Relaxed surfaces of Cd2STe (P-4m2)

Miller indices refer to the conventional cell with roughly a = 4.4 Å, c = 6.2 Å. A slab's termination, or an adsorbate's site, needn't be the most stable one. Unless it was free, the lattice is the bulk crystal's, which may come from another functional.

A (112) slab (14 Cd, 7 S and 7 Te atoms), relaxed in r2SCAN:
28
Lattice="6.2332 0 0 0 8.7771 0 0 0 27.8093" pbc="T T F"
Te 3.217 2.271 6.954
S 3.107 6.41 7.372
Cd 2.143 8.65 7.78
Cd 1.76 4.397 7.95
Cd 4.659 6.38 9.372
Cd 4.501 2.286 9.458
Te 6.155 8.765 9.461
S 6.14 4.293 9.618
S 3.036 2.105 11.627
Cd 1.527 4.199 11.663
Te 3.065 6.55 11.726
Cd 1.427 0.06 11.833
Cd 4.561 1.971 13.709
Te 6.112 4.312 13.905
S 6.137 8.701 13.905
Cd 4.561 6.654 14.1
Cd 1.427 8.565 15.977
Te 3.065 2.075 16.084
Cd 1.527 4.426 16.146
S 3.036 6.519 16.182
S 6.14 4.331 18.191
Te 6.155 8.637 18.348
Cd 4.659 2.245 18.438
Cd 4.501 6.339 18.351
Cd 1.76 4.228 19.86
Cd 2.143 8.752 20.029
S 3.107 2.214 20.437
Te 3.217 6.354 20.855

A (100) slab (8 Cd, 4 S and 4 Te atoms), relaxed in r2SCAN with the first 8 atoms held:
16
Lattice="4.4075 0 0 0 6.1793 0 0 0 29.8064" pbc="T T F"
Te 2.204 3.09 11.598
Cd 0 4.82 11.598
S 0 0 13.801
Cd 2.204 1.359 13.801
Te 2.204 3.09 16.005
Cd 0 4.82 16.005
S 0 0 18.209
Cd 2.204 1.359 18.209
Te 2.204 3.007 6.891
Cd 0 4.339 7.877
Cd 2.204 1.472 9.239
S 0 0.08 9.479
Cd 0 4.797 20.394
Te 2.204 3.063 20.457
Cd 2.204 0.924 22.233
S 0 6.021 22.62

A (110) slab (10 Cd, 5 S and 5 Te atoms), relaxed in r2SCAN:
20
Lattice="6.1793 0 0 0 6.2332 0 0 0 29.963" pbc="T T F"
Te 2.863 5.994 8.473
Cd 4.579 1.749 8.567
S 0.16 3.258 8.961
Cd 1.42 1.425 10.305
Cd 4.754 4.803 10.299
Te 3.105 3.086 11.838
S 6.156 0.008 11.905
Cd 1.346 4.635 13.391
Cd 4.806 1.567 13.458
S 0 3.114 14.981
Te 3.09 6.181 14.981
Cd 1.373 1.567 16.505
Cd 4.833 4.635 16.572
S 0.024 0.008 18.058
Te 3.074 3.086 18.125
Cd 4.759 1.425 19.658
Cd 1.425 4.803 19.664
S 6.019 3.258 21.002
Cd 1.601 1.749 21.396
Te 3.316 5.994 21.49

A (001) slab (12 Cd, 6 S and 6 Te atoms), relaxed in r2SCAN with the first 14 atoms held:
24
Lattice="6.2332 0 0 0 6.2332 0 0 0 32.9179" pbc="T T F"
Te 3.117 0 11.638
Te 0 3.117 11.638
Cd 4.675 1.558 13.369
Cd 1.558 4.675 13.369
S 0 0 14.728
S 3.117 3.117 14.728
Cd 1.558 1.558 16.087
Cd 4.675 4.675 16.087
Te 3.117 0 17.818
Te 0 3.117 17.818
Cd 4.675 1.558 19.549
Cd 1.558 4.675 19.549
S 0 0 20.907
S 3.117 3.117 20.907
Cd 4.675 1.558 8.364
S 3.024 3.209 8.493
S 0.093 6.141 8.493
Cd 1.558 1.558 9.886
Cd 4.675 4.675 9.886
Cd 1.558 1.558 22.283
Cd 4.675 4.675 22.283
Te 3.403 0.287 24.052
Te 5.946 2.83 24.052
Cd 1.558 4.675 24.238
